Relaxed structures: Zn0.875Mg0.125Se0.25Te0.75/Cd0.875Mg0.125S on InP(001)

Each layer is strained to the substrate's lattice, and an alloy is one quasirandom cell.

Bulk Zn0.875Mg0.125Se0.25Te0.75, strained in its (001) plane (2 Mg, 4 Se, 12 Te and 14 Zn atoms), relaxed in r2SCAN+rVV10:
32
Lattice="8.3226 0 0 0 8.3226 0 0 0 12.3472" pbc="T T T"
Zn 0.029 4.074 0.696
Zn 4.134 4.181 0.762
Zn 0.022 0.035 0.879
Zn 4.149 8.305 0.943
Se 2.067 0.002 2.299
Se 6.264 0.009 2.278
Te 2.057 4.164 2.299
Te 6.267 4.15 2.269
Zn 2.061 6.335 3.744
Zn 6.272 6.339 3.745
Zn 2.069 1.994 3.751
Zn 6.264 1.984 3.761
Te 4.155 2.069 5.301
Te 4.153 6.254 5.292
Te 0.018 2.043 5.365
Te 0.022 6.299 5.354
Zn 0.018 4.182 6.876
Zn 4.134 4.16 6.863
Zn 0.084 8.321 7
Mg 3.989 0.003 7.079
Te 6.241 4.188 8.431
Te 2.069 4.142 8.508
Te 6.3 8.314 8.512
Se 1.959 0.028 8.607
Zn 6.254 6.237 10.047
Zn 2.053 6.324 9.996
Zn 1.992 2.004 10.096
Mg 6.413 2.099 10.211
Te 0.007 6.262 11.618
Te 4.142 6.293 11.591
Se 0.117 2.015 11.719
Te 4.097 2.029 11.661

A superlattice of the two layers (21 Cd, 5 Mg, 24 S, 6 Se, 18 Te and 22 Zn atoms), relaxed in r2SCAN:
96
Lattice="8.3226 0 0 0 8.3226 0 0 0 35.7978" pbc="T T T"
Zn 4.183 4.168 0.737
Zn 8.309 4.153 0.693
Zn 0.003 0.01 0.847
Zn 4.173 0.007 0.876
Se 2.079 0.006 2.226
Se 6.257 0.008 2.249
Te 2.067 4.161 2.232
Te 6.264 4.169 2.288
Zn 2.068 1.992 3.686
Zn 6.268 1.977 3.731
Zn 2.081 6.335 3.674
Zn 6.263 6.363 3.737
Te 0.028 2.04 5.319
Te 4.148 2.066 5.254
Te 0.041 6.303 5.301
Te 4.142 6.256 5.269
Zn 0.021 4.184 6.824
Zn 4.133 4.15 6.825
Mg 3.985 0.011 7.038
Zn 0.087 8.321 6.958
Te 6.247 4.192 8.386
Te 2.064 4.14 8.468
Te 6.3 8.317 8.468
Se 1.959 0.027 8.566
Zn 6.264 6.241 10.009
Zn 2.051 6.322 9.957
Zn 1.984 2.002 10.058
Mg 6.409 2.106 10.163
Te 4.143 6.293 11.539
Te 4.094 2.024 11.609
Te 0.013 6.258 11.589
Se 0.109 2.015 11.682
Zn 0.04 4.069 13.02
Zn 4.125 4.179 13.046
Zn 0.024 0.036 13.197
Zn 4.145 8.302 13.242
Se 6.25 0.007 14.58
Te 6.25 4.145 14.554
Te 2.075 4.158 14.627
Se 2.079 8.315 14.62
Zn 6.253 6.33 16.033
Zn 2.105 1.976 16.085
Zn 6.216 1.987 16.055
Zn 2.086 6.337 16.089
Te 8.315 2.037 17.606
Te 4.182 6.204 17.632
Te 8.316 6.28 17.626
Te 4.168 2.104 17.661
Cd 8.321 4.149 19.412
Cd 4.163 8.305 19.446
Cd 8.321 0.006 19.499
Mg 4.158 4.163 19.494
S 2.09 0.003 20.94
S 6.232 0 20.941
S 2.121 4.153 20.857
S 6.197 4.156 20.852
Cd 2.084 2.097 22.385
Cd 6.235 2.099 22.369
Cd 2.08 6.22 22.363
Cd 6.238 6.219 22.361
S 4.168 2.085 23.848
S 8.312 2.085 23.837
S 4.161 6.235 23.823
S 8.318 6.234 23.818
Cd 4.176 4.17 25.302
Cd 8.304 4.167 25.3
Cd 4.175 8.312 25.293
Cd 8.304 8.313 25.299
S 2.079 4.162 26.726
S 2.083 8.319 26.742
S 6.24 4.225 26.782
S 6.234 8.262 26.796
Cd 2.095 2.088 28.189
Cd 6.227 2.09 28.176
Cd 2.092 6.232 28.202
Mg 6.23 6.235 28.186
S 8.32 2.096 29.617
S 4.224 6.166 29.606
S 8.26 6.231 29.56
S 4.163 2.152 29.668
Cd 4.167 8.302 31
Cd 8.318 8.309 31.024
Mg 4.165 4.177 31.057
Cd 8.313 4.181 31.078
S 2.142 4.176 32.457
S 6.174 4.169 32.472
S 2.087 8.313 32.457
S 6.236 8.321 32.468
Cd 2.102 2.075 33.915
Cd 6.225 2.073 33.923
Cd 2.092 6.253 33.942
Cd 6.234 6.256 33.937
S 0.001 2.048 35.37
S 4.165 2.051 35.416
S 4.167 6.285 35.424
S 8.321 6.28 35.391
